Relaxed structures from a DFT study of an N dangling bond (backed by two Si) near the interface of nitrided SiO2 on Si(001)

They can include metastable forms and reference structures, such as a clean host or a free molecule. Learned potentials proposed many of the starting structures, and made any amorphous part.

A reaction's end (H7N9O79Si169), relaxed in r2SCAN:
264
Lattice="12.1738 0 0 0 12.1738 0 0.1774 0.0424 29.7856" pbc="T T T"
O 0.743 5.765 0.135
O 4.862 9.844 0.167
O 7.22 2.571 0.322
Si 10.696 11.72 0.332
Si 1.612 0.286 0.367
Si 8.767 3.041 0.563
O 1.292 3.406 0.64
Si 4.028 5.389 0.563
Si 10.769 7.878 0.599
Si 6.359 10.365 0.608
Si 5.779 1.903 0.672
Si 8.49 6.989 0.727
Si 3.415 9.276 0.721
Si 0.074 6.336 1.562
Si 9.796 1.255 1.738
Si 1.414 2.206 1.747
Si 10.941 9.874 1.809
Si 4.855 3.663 1.901
Si 8.611 4.96 1.888
Si 3.75 7.293 1.885
Si 7.347 8.64 1.899
Si 6.102 0.029 2.009
Si 2.417 10.933 1.966
Si 11.646 1.839 3.104
Si 10.558 5.437 3.094
Si 1.834 6.754 3.13
Si 8.027 0.613 3.22
Si 6.737 4.321 3.2
Si 5.557 7.918 3.244
Si 9.163 9.282 3.245
Si 0.594 10.301 3.246
Si 3.08 2.968 3.251
Si 4.238 11.636 3.304
Si 9.855 7.325 4.447
Si 0.036 0.024 4.533
Si 7.378 2.472 4.536
Si 11.055 3.646 4.525
Si 2.429 4.881 4.488
Si 6.147 6.104 4.602
Si 1.248 8.506 4.591
Si 4.897 9.757 4.574
Si 3.7 1.244 4.69
Si 8.578 11.024 4.662
Si 9.206 3.077 5.893
Si 0.661 4.276 5.916
Si 4.269 5.487 5.884
Si 8.025 6.72 5.871
Si 11.598 7.917 5.923
Si 3.085 9.132 5.931
Si 6.722 10.378 5.943
Si 1.836 0.619 5.957
Si 5.573 1.858 5.952
Si 10.429 11.61 5.962
Si 6.139 0.021 7.31
Si 9.803 1.266 7.289
Si 1.259 2.467 7.296
Si 4.915 3.689 7.279
Si 8.6 4.907 7.265
Si 0.045 6.099 7.281
Si 3.69 7.3 7.28
Si 7.373 8.532 7.258
Si 11.018 9.751 7.29
Si 2.471 10.955 7.29
Si 7.982 0.627 8.64
Si 3.092 3.069 8.648
Si 6.751 4.312 8.624
Si 5.536 7.913 8.62
Si 9.181 9.149 8.64
Si 4.299 11.578 8.644
Si 11.616 1.868 8.659
Si 10.406 5.513 8.651
Si 1.868 6.706 8.652
Si 0.668 10.336 8.661
Si 3.683 1.231 9.991
Si 7.366 2.467 9.964
Si 11.028 3.703 10.008
Si 2.505 4.9 10.028
Si 6.149 6.122 10.023
Si 9.786 7.333 10.023
Si 1.259 8.513 10.039
Si 4.901 9.734 9.989
Si 8.575 10.968 10.001
Si 0.059 12.185 9.982
Si 5.528 1.853 11.299
Si 9.19 3.093 11.324
Si 6.729 10.344 11.334
Si 10.421 11.569 11.338
Si 1.869 0.604 11.366
Si 0.68 4.286 11.383
Si 4.325 5.542 11.406
Si 7.971 6.72 11.4
Si 11.599 7.931 11.408
Si 3.085 9.126 11.394
Si 9.837 1.26 12.623
Si 6.08 12.183 12.635
Si 1.309 2.443 12.716
Si 4.985 3.675 12.68
Si 8.586 4.872 12.746
Si 7.339 8.553 12.748
Si 12.217 6.093 12.757
Si 3.709 7.358 12.829
Si 10.995 9.777 12.764
Si 2.422 10.94 12.75
Si 7.958 0.661 13.854
Si 11.646 1.815 14.044
Si 3.187 3.054 14.018
Si 4.268 11.559 14.041
Si 6.769 4.251 14.113
Si 10.415 5.417 14.126
Si 1.827 6.733 14.148
Si 9.158 9.183 14.102
Si 5.566 7.979 14.2
Si 0.611 10.356 14.196
Si 8.525 11.133 15.308
Si 3.755 1.229 15.384
Si 7.408 2.36 15.361
Si 2.524 4.84 15.367
Si 9.788 7.288 15.377
Si 12.185 0.051 15.533
Si 11.042 3.569 15.494
Si 6.162 6.046 15.498
Si 1.18 8.524 15.599
Si 4.957 9.884 15.555
Si 5.753 1.285 16.628
Si 1.864 0.919 16.743
Si 9.363 2.413 16.675
Si 0.881 3.87 16.709
Si 4.17 5.818 16.729
Si 7.93 6.971 16.725
Si 6.616 11.226 16.699
Si 10.112 12.177 16.697
Si 3.185 8.89 16.808
Si 11.378 8.07 16.887
H 10.791 9.438 16.945
O 3.707 7.356 17.033
O 7.252 8.488 17.015
O 1.389 2.407 17.285
H 5.58 1.846 17.994
O 0.73 4.896 17.966
O 2.331 12.153 18.009
O 9.015 3.216 18.109
O 4.232 5.163 18.228
N 9.958 11.341 18.247
O 0.414 10.48 18.383
N 7.18 10.801 18.361
Si 7.041 9.096 18.521
N 3.007 9.487 18.45
Si 1.954 10.796 18.821
Si 8.411 6.682 19.021
O 5.567 8.718 19.03
Si 8.471 11.662 19.102
Si 11.194 7.465 19.242
Si 11.197 10.579 19.211
O 8.191 1.09 19.294
O 8.137 8.277 19.415
Si 8.377 2.693 19.51
Si 0.842 5.222 19.544
O 7.145 5.838 19.551
Si 4.071 8.736 19.613
Si 3.809 5.589 19.742
N 9.95 6.202 19.671
O 0.429 6.789 19.735
O 6.903 3.284 19.891
O 3.706 7.192 19.954
O 2.342 4.974 20.088
N 10.97 9.017 20.053
O 11.882 4.334 20.287
O 1.962 11.031 20.419
O 11.335 11.704 20.395
Si 6.546 4.729 20.552
O 8.758 11.143 20.618
Si 10.365 4.792 20.696
O 4.948 4.924 20.688
N 9.392 3.295 20.795
O 4.049 9.623 20.976
Si 10.084 11.67 21.429
Si 2.917 10.577 21.642
Si 10.74 9.011 21.791
O 7.342 4.987 21.945
O 9.816 0.892 22.098
O 10.491 5.338 22.239
Si 9.304 2.398 22.311
O 9.433 8.181 22.25
O 3.475 11.944 22.295
O 10.486 10.492 22.433
O 12.045 8.469 22.588
O 2.169 9.71 22.769
O 7.839 2.243 23.031
O 5.843 0.506 23.081
O 10.378 3.006 23.338
Si 7.05 5.644 23.393
Si 10.996 4.483 23.525
O 5.452 5.527 23.474
O 7.433 7.212 23.542
Si 4.305 0.314 23.555
O 0.43 4.424 23.595
Si 0.949 9.106 23.619
Si 8.743 8.161 23.727
Si 6.984 1.228 23.983
O 2.894 5.247 24.003
O 3.846 1.764 24.152
O 8.389 9.646 24.303
O 7.797 4.783 24.546
O 7.924 0.075 24.564
Si 4.369 5.43 24.637
O 1.43 7.91 24.593
O 0.369 10.272 24.565
Si 1.57 4.638 24.71
H 9.657 7.527 24.67
O 4.154 11.388 24.736
O 10.387 5.04 24.908
O 10.289 11.445 25.088
O 6.18 1.954 25.232
Si 8.733 10.994 25.152
Si 4.621 2.451 25.433
O 1.883 3.295 25.547
O 4.652 4.074 25.48
O 4.517 6.783 25.511
Si 8.991 4.647 25.641
Si 11.666 10.919 25.741
O 1.077 5.647 25.849
O 5.362 9.385 25.891
Si 0.891 7.222 25.956
Si 4.355 10.645 26.141
O 9.069 3.148 26.248
O 11.496 7.45 26.227
Si 5.268 7.858 26.466
O 0.356 12.062 26.484
O 2.975 9.992 26.709
O 8.356 10.764 26.706
O 8.755 5.672 26.844
O 6.747 7.352 26.793
N 3.771 2.042 26.898
O 11.269 9.889 26.915
Si 2.289 2.934 27.076
O 1.702 7.761 27.232
O 4.848 11.742 27.246
O 9.214 8.214 27.269
Si 10.814 8.411 27.328
H 6.268 4.084 27.406
O 10.795 1.491 27.483
Si 8.157 7.013 27.485
Si 9.392 2.269 27.58
O 1.151 2.027 27.737
Si 2.866 8.729 27.732
Si 12.243 0.847 27.761
N 8.227 1.053 27.838
H 7.262 1.351 27.756
O 4.301 7.955 27.767
Si 4.206 0.84 28.047
H 6.684 4.012 28.017
O 2.341 4.248 28.049
Si 8.435 11.554 28.118
O 9.524 3.313 28.834
O 11.352 8.09 28.803
O 9.855 11.334 28.896
O 2.94 0.406 28.965
O 5.341 1.464 29.017
O 7.287 10.861 29.025
O 7.936 6.781 29.056
H 5.11 5.658 29.194
O 2.557 9.181 29.238
N 0.209 0.105 29.342
Si 2.092 4.7 29.606

A reaction's end (H7N9O79Si169), relaxed in r2SCAN:
264
Lattice="12.1738 0 0 0 12.1738 0 0.1774 0.0424 29.7856" pbc="T T T"
O 0.743 5.765 0.134
O 4.861 9.844 0.167
O 7.218 2.573 0.321
Si 10.695 11.72 0.332
Si 1.612 0.286 0.367
Si 8.766 3.042 0.562
O 1.293 3.406 0.639
Si 4.028 5.389 0.564
Si 10.769 7.877 0.599
Si 6.359 10.365 0.608
Si 5.778 1.903 0.672
Si 8.489 6.989 0.727
Si 3.414 9.276 0.721
Si 0.073 6.336 1.562
Si 9.796 1.255 1.738
Si 1.413 2.206 1.747
Si 10.941 9.874 1.809
Si 4.855 3.663 1.901
Si 8.61 4.96 1.888
Si 3.75 7.293 1.886
Si 7.347 8.64 1.899
Si 6.102 0.029 2.01
Si 2.417 10.933 1.966
Si 11.646 1.839 3.104
Si 10.558 5.437 3.094
Si 1.834 6.754 3.13
Si 8.027 0.613 3.22
Si 6.737 4.32 3.199
Si 5.557 7.918 3.245
Si 9.163 9.282 3.245
Si 0.593 10.301 3.246
Si 3.08 2.968 3.251
Si 4.237 11.636 3.304
Si 9.854 7.325 4.447
Si 0.036 0.024 4.533
Si 7.378 2.472 4.536
Si 11.054 3.646 4.525
Si 2.429 4.88 4.489
Si 6.146 6.104 4.602
Si 1.247 8.505 4.59
Si 4.897 9.757 4.574
Si 3.7 1.244 4.69
Si 8.578 11.024 4.662
Si 9.206 3.077 5.893
Si 0.661 4.275 5.916
Si 4.269 5.486 5.884
Si 8.024 6.72 5.871
Si 11.598 7.916 5.923
Si 3.084 9.131 5.931
Si 6.722 10.378 5.943
Si 1.836 0.619 5.957
Si 5.573 1.858 5.952
Si 10.428 11.61 5.963
Si 6.139 0.021 7.31
Si 9.803 1.266 7.289
Si 1.259 2.467 7.296
Si 4.915 3.688 7.279
Si 8.6 4.906 7.265
Si 0.044 6.099 7.281
Si 3.69 7.299 7.28
Si 7.373 8.531 7.258
Si 11.018 9.751 7.29
Si 2.471 10.955 7.29
Si 7.982 0.627 8.641
Si 3.092 3.068 8.649
Si 6.751 4.312 8.624
Si 5.536 7.913 8.621
Si 9.181 9.148 8.64
Si 4.299 11.578 8.644
Si 11.616 1.867 8.659
Si 10.406 5.513 8.651
Si 1.868 6.705 8.653
Si 0.667 10.336 8.661
Si 3.682 1.231 9.992
Si 7.366 2.467 9.965
Si 11.028 3.703 10.008
Si 2.505 4.9 10.028
Si 6.149 6.121 10.023
Si 9.786 7.333 10.023
Si 1.259 8.513 10.039
Si 4.9 9.734 9.99
Si 8.575 10.968 10.001
Si 0.059 12.185 9.982
Si 5.527 1.853 11.299
Si 9.19 3.093 11.325
Si 6.729 10.344 11.334
Si 10.421 11.568 11.338
Si 1.869 0.604 11.366
Si 0.68 4.285 11.383
Si 4.325 5.541 11.406
Si 7.97 6.72 11.401
Si 11.598 7.93 11.408
Si 3.084 9.126 11.395
Si 9.837 1.26 12.624
Si 6.08 12.183 12.636
Si 1.308 2.442 12.716
Si 4.984 3.675 12.681
Si 8.586 4.872 12.747
Si 7.338 8.553 12.748
Si 12.217 6.092 12.758
Si 3.709 7.358 12.83
Si 10.995 9.777 12.764
Si 2.422 10.94 12.751
Si 7.958 0.661 13.855
Si 11.646 1.815 14.045
Si 3.187 3.054 14.018
Si 4.268 11.558 14.041
Si 6.769 4.25 14.113
Si 10.415 5.417 14.127
Si 1.827 6.733 14.148
Si 9.157 9.183 14.102
Si 5.565 7.978 14.2
Si 0.611 10.355 14.197
Si 8.525 11.133 15.309
Si 3.754 1.229 15.384
Si 7.408 2.36 15.362
Si 2.523 4.84 15.368
Si 9.787 7.289 15.377
Si 12.185 0.051 15.534
Si 11.042 3.568 15.494
Si 6.162 6.046 15.499
Si 1.179 8.522 15.6
Si 4.957 9.884 15.555
Si 5.753 1.284 16.628
Si 1.864 0.918 16.744
Si 9.363 2.412 16.675
Si 0.88 3.869 16.71
Si 4.169 5.818 16.73
Si 7.93 6.97 16.725
Si 6.616 11.226 16.699
Si 10.111 12.177 16.697
Si 3.185 8.89 16.808
Si 11.378 8.07 16.888
H 10.791 9.438 16.945
O 3.707 7.356 17.034
O 7.251 8.488 17.015
O 1.39 2.406 17.285
H 5.58 1.846 17.994
O 0.73 4.895 17.967
O 2.331 12.153 18.011
O 9.016 3.214 18.11
O 4.231 5.163 18.228
N 9.958 11.341 18.247
O 0.414 10.48 18.383
N 7.18 10.8 18.362
Si 7.04 9.096 18.521
N 3.007 9.487 18.451
Si 1.954 10.796 18.822
Si 8.411 6.682 19.021
O 5.567 8.717 19.031
Si 8.47 11.661 19.103
Si 11.194 7.464 19.242
Si 11.198 10.579 19.211
O 8.191 1.089 19.295
O 8.137 8.277 19.414
Si 8.377 2.693 19.511
Si 0.842 5.221 19.545
O 7.144 5.838 19.551
Si 4.071 8.735 19.614
Si 3.809 5.588 19.743
N 9.95 6.201 19.671
O 0.429 6.789 19.736
O 6.902 3.284 19.89
O 3.705 7.191 19.955
O 2.341 4.974 20.088
N 10.97 9.017 20.054
O 11.882 4.334 20.288
O 1.961 11.03 20.42
O 11.335 11.703 20.395
Si 6.546 4.728 20.551
O 8.758 11.143 20.618
Si 10.364 4.792 20.697
O 4.948 4.923 20.688
N 9.392 3.294 20.796
O 4.049 9.622 20.976
Si 10.084 11.669 21.429
Si 2.917 10.576 21.643
Si 10.741 9.01 21.792
O 7.342 4.986 21.944
O 9.816 0.891 22.099
O 10.49 5.337 22.239
Si 9.304 2.398 22.311
O 9.434 8.18 22.251
O 3.475 11.944 22.295
O 10.486 10.491 22.433
O 12.045 8.468 22.589
O 2.169 9.71 22.77
O 7.839 2.242 23.032
O 5.843 0.505 23.081
O 10.379 3.006 23.339
Si 7.05 5.644 23.392
Si 10.995 4.483 23.525
O 5.452 5.528 23.473
O 7.433 7.211 23.542
Si 4.305 0.314 23.556
O 0.429 4.425 23.596
Si 0.949 9.105 23.619
Si 8.743 8.16 23.727
Si 6.984 1.227 23.983
O 2.893 5.247 24.003
O 3.846 1.765 24.152
O 8.391 9.645 24.303
O 7.796 4.782 24.545
O 7.923 0.073 24.564
Si 4.368 5.431 24.636
O 1.43 7.91 24.594
O 0.369 10.272 24.565
Si 1.57 4.638 24.71
H 9.657 7.524 24.67
O 4.155 11.388 24.737
O 10.386 5.039 24.909
O 10.289 11.445 25.089
O 6.18 1.952 25.234
Si 8.733 10.992 25.153
Si 4.621 2.451 25.433
O 1.882 3.295 25.547
O 4.653 4.074 25.479
O 4.515 6.783 25.51
Si 8.99 4.645 25.64
Si 11.665 10.918 25.742
O 1.079 5.647 25.85
O 5.361 9.384 25.891
Si 0.891 7.222 25.957
Si 4.355 10.645 26.141
O 9.069 3.146 26.248
O 11.495 7.448 26.226
Si 5.266 7.858 26.466
O 0.355 12.061 26.485
O 2.974 9.992 26.71
O 8.356 10.763 26.706
O 8.751 5.669 26.845
O 6.745 7.35 26.793
N 3.771 2.042 26.898
O 11.267 9.887 26.915
Si 2.289 2.934 27.076
O 1.699 7.763 27.233
O 4.847 11.742 27.246
O 9.213 8.212 27.266
Si 10.812 8.409 27.326
H 6.275 4.086 27.392
O 10.796 1.491 27.484
Si 8.155 7.011 27.485
Si 9.392 2.268 27.58
H 7.263 1.35 27.75
O 1.151 2.026 27.737
Si 2.865 8.729 27.732
Si 12.242 0.847 27.762
N 8.226 1.052 27.837
O 4.299 7.954 27.767
Si 4.205 0.84 28.047
H 6.667 4 28.017
O 2.342 4.248 28.049
Si 8.435 11.553 28.118
O 9.524 3.313 28.834
O 11.349 8.088 28.803
O 9.854 11.334 28.897
O 2.939 0.407 28.965
O 5.34 1.465 29.017
O 7.287 10.861 29.026
O 7.936 6.781 29.056
H 5.111 5.658 29.196
O 2.556 9.182 29.239
N 0.209 0.105 29.343
Si 2.092 4.7 29.606

A reaction's end (H7N9O79Si169), relaxed in r2SCAN:
264
Lattice="12.1738 0 0 0 12.1738 0 0.1774 0.0424 29.7856" pbc="T T T"
O 0.752 5.757 0.127
O 4.847 9.844 0.145
O 7.212 2.601 0.287
Si 1.6 0.303 0.401
Si 10.7 11.727 0.357
Si 4.042 5.385 0.549
Si 5.785 1.904 0.648
Si 8.764 3.047 0.553
O 1.316 3.4 0.631
Si 10.765 7.874 0.596
Si 6.356 10.361 0.562
Si 8.486 6.998 0.731
Si 3.412 9.268 0.734
Si 0.082 6.336 1.551
Si 9.788 1.265 1.745
Si 1.407 2.222 1.767
Si 10.953 9.871 1.813
Si 4.854 3.655 1.891
Si 8.611 4.963 1.881
Si 3.77 7.287 1.884
Si 7.347 8.655 1.89
Si 6.115 0.026 1.978
Si 2.426 10.937 1.973
Si 11.637 1.857 3.11
Si 10.56 5.443 3.085
Si 1.843 6.756 3.122
Si 8.024 0.614 3.216
Si 6.737 4.319 3.191
Si 5.568 7.924 3.244
Si 9.165 9.29 3.239
Si 3.084 2.976 3.256
Si 0.601 10.304 3.252
Si 4.254 11.644 3.292
Si 9.856 7.331 4.44
Si 0.039 0.033 4.529
Si 7.378 2.475 4.532
Si 11.052 3.66 4.529
Si 2.435 4.889 4.489
Si 6.154 6.106 4.596
Si 1.257 8.507 4.588
Si 4.904 9.764 4.569
Si 3.71 1.247 4.685
Si 8.582 11.029 4.66
Si 9.205 3.083 5.892
Si 0.665 4.284 5.914
Si 4.276 5.496 5.881
Si 8.03 6.723 5.867
Si 11.602 7.921 5.916
Si 3.092 9.139 5.927
Si 6.727 10.383 5.941
Si 1.843 0.624 5.95
Si 5.577 1.865 5.952
Si 10.433 11.618 5.959
Si 6.145 0.027 7.308
Si 9.807 1.272 7.286
Si 1.266 2.473 7.291
Si 4.92 3.697 7.277
Si 8.603 4.912 7.264
Si 0.049 6.107 7.278
Si 3.697 7.308 7.278
Si 7.378 8.536 7.254
Si 11.023 9.757 7.284
Si 2.476 10.962 7.286
Si 7.987 0.633 8.639
Si 3.097 3.076 8.645
Si 6.755 4.32 8.624
Si 10.411 5.519 8.648
Si 1.874 6.714 8.648
Si 5.542 7.919 8.619
Si 9.186 9.155 8.635
Si 4.303 11.585 8.641
Si 11.622 1.874 8.655
Si 0.672 10.342 8.656
Si 0.064 0.018 9.978
Si 3.687 1.238 9.988
Si 7.371 2.474 9.962
Si 11.034 3.708 10.004
Si 2.51 4.908 10.024
Si 6.154 6.129 10.023
Si 9.791 7.34 10.019
Si 1.264 8.521 10.036
Si 4.905 9.741 9.987
Si 8.58 10.974 9.997
Si 5.532 1.861 11.296
Si 9.196 3.1 11.322
Si 6.734 10.351 11.331
Si 10.426 11.575 11.334
Si 1.874 0.61 11.361
Si 0.686 4.292 11.379
Si 4.329 5.549 11.405
Si 7.977 6.728 11.397
Si 11.603 7.938 11.405
Si 3.09 9.133 11.392
Si 6.084 0.017 12.631
Si 9.843 1.266 12.62
Si 1.313 2.449 12.712
Si 4.988 3.683 12.679
Si 8.592 4.88 12.743
Si 7.345 8.56 12.745
Si 2.426 10.948 12.748
Si 12.222 6.099 12.752
Si 3.714 7.365 12.828
Si 10.999 9.785 12.761
Si 7.963 0.667 13.849
Si 11.652 1.821 14.042
Si 3.19 3.059 14.016
Si 4.273 11.567 14.038
Si 6.774 4.261 14.11
Si 10.423 5.424 14.122
Si 1.83 6.74 14.144
Si 9.163 9.189 14.101
Si 5.572 7.986 14.197
Si 0.614 10.364 14.193
Si 8.528 11.141 15.306
Si 3.756 1.235 15.384
Si 7.411 2.368 15.353
Si 2.525 4.846 15.364
Si 9.798 7.293 15.375
Si 12.191 0.059 15.534
Si 11.046 3.574 15.489
Si 6.169 6.056 15.498
Si 1.181 8.53 15.593
Si 4.964 9.892 15.55
Si 5.757 1.296 16.623
Si 9.364 2.423 16.668
Si 0.882 3.876 16.708
Si 4.172 5.823 16.723
Si 7.941 6.98 16.723
Si 6.62 11.238 16.697
Si 10.115 12.187 16.693
Si 1.869 0.925 16.75
Si 3.188 8.896 16.795
Si 11.382 8.082 16.888
H 10.794 9.45 16.937
O 3.707 7.361 17.022
O 7.283 8.508 17.002
O 1.393 2.415 17.286
H 5.586 1.859 17.988
O 0.723 4.903 17.964
O 2.335 12.165 18.022
O 9.008 3.232 18.097
O 4.229 5.164 18.22
N 9.961 11.352 18.243
N 3.014 9.493 18.437
O 0.421 10.49 18.378
N 7.183 10.815 18.362
Si 7.052 9.109 18.508
Si 1.962 10.799 18.822
Si 8.413 6.698 19.023
O 5.574 8.709 18.99
Si 8.475 11.678 19.101
Si 11.198 7.483 19.247
Si 11.206 10.597 19.208
O 8.19 1.108 19.287
O 8.142 8.294 19.412
Si 8.368 2.715 19.498
Si 0.837 5.231 19.542
O 7.146 5.856 19.554
Si 4.083 8.733 19.587
Si 3.804 5.592 19.732
N 9.952 6.223 19.676
O 0.431 6.801 19.735
O 6.894 3.304 19.885
O 3.705 7.196 19.935
O 2.337 4.98 20.082
N 10.986 9.038 20.059
O 11.876 4.349 20.289
O 1.973 11.007 20.425
O 11.347 11.733 20.38
Si 6.54 4.748 20.553
O 8.771 11.167 20.617
Si 10.36 4.811 20.699
O 4.941 4.935 20.685
N 9.374 3.325 20.787
O 4.085 9.617 20.95
Si 10.1 11.704 21.419
Si 2.943 10.543 21.635
Si 10.759 9.042 21.798
O 7.315 5.022 21.954
O 9.827 0.934 22.071
O 10.485 5.35 22.244
O 9.44 8.224 22.249
Si 9.251 2.417 22.292
O 3.511 11.903 22.293
O 10.517 10.531 22.425
O 12.048 8.487 22.613
O 2.214 9.639 22.749
O 7.749 2.229 22.936
O 5.873 0.325 23.221
O 10.268 3.037 23.369
Si 7.034 5.685 23.402
Si 10.949 4.488 23.541
O 5.431 5.613 23.495
Si 4.292 0.236 23.601
O 0.384 4.375 23.61
O 7.457 7.244 23.564
Si 0.993 9.078 23.629
Si 8.755 8.217 23.728
Si 7.019 1.198 23.983
O 2.875 5.197 23.995
O 3.892 1.724 24.143
O 8.411 9.721 24.281
O 8.172 0.216 24.508
O 7.763 4.784 24.538
Si 4.346 5.393 24.641
O 1.43 7.867 24.61
O 0.493 10.266 24.592
Si 1.546 4.596 24.701
H 9.677 7.602 24.674
O 3.936 11.349 24.777
O 10.346 5.069 24.92
O 10.421 11.425 25.044
Si 8.851 11.059 25.116
O 6.216 1.91 25.246
H 6.323 11.007 25.19
Si 4.651 2.411 25.429
O 4.684 4.027 25.437
O 1.885 3.26 25.537
Si 8.949 4.656 25.644
O 4.436 6.681 25.609
O 1.047 5.602 25.841
Si 11.759 10.894 25.755
H 6.401 11.444 25.776
O 5.142 9.293 25.876
Si 0.864 7.175 25.964
O 11.467 7.416 26.216
Si 4.192 10.592 26.17
O 9.049 3.162 26.263
Si 5.163 7.801 26.52
O 0.413 12.04 26.53
O 8.495 10.824 26.677
O 8.66 5.676 26.843
O 6.681 7.399 26.832
O 2.832 9.95 26.788
N 3.778 2.024 26.892
O 11.307 9.857 26.906
Si 2.296 2.921 27.069
O 9.188 8.218 27.231
O 1.642 7.682 27.275
Si 10.793 8.394 27.308
O 4.724 11.672 27.281
O 10.794 1.468 27.451
Si 8.109 7.039 27.482
Si 9.4 2.269 27.58
O 1.142 2.041 27.743
Si 12.248 0.849 27.774
O 4.221 7.914 27.837
Si 2.777 8.674 27.796
N 8.236 1.058 27.87
H 7.271 1.364 27.883
O 2.36 4.242 28.037
Si 4.184 0.826 28.056
Si 8.47 11.559 28.116
O 9.559 3.306 28.836
O 11.309 8.069 28.791
O 9.864 11.32 28.928
O 2.926 0.465 29.009
O 5.365 1.436 28.988
O 7.287 10.836 28.964
O 7.929 6.816 29.059
H 5.14 5.623 29.184
O 2.492 9.134 29.305
N 0.204 0.127 29.366
Si 2.105 4.696 29.593
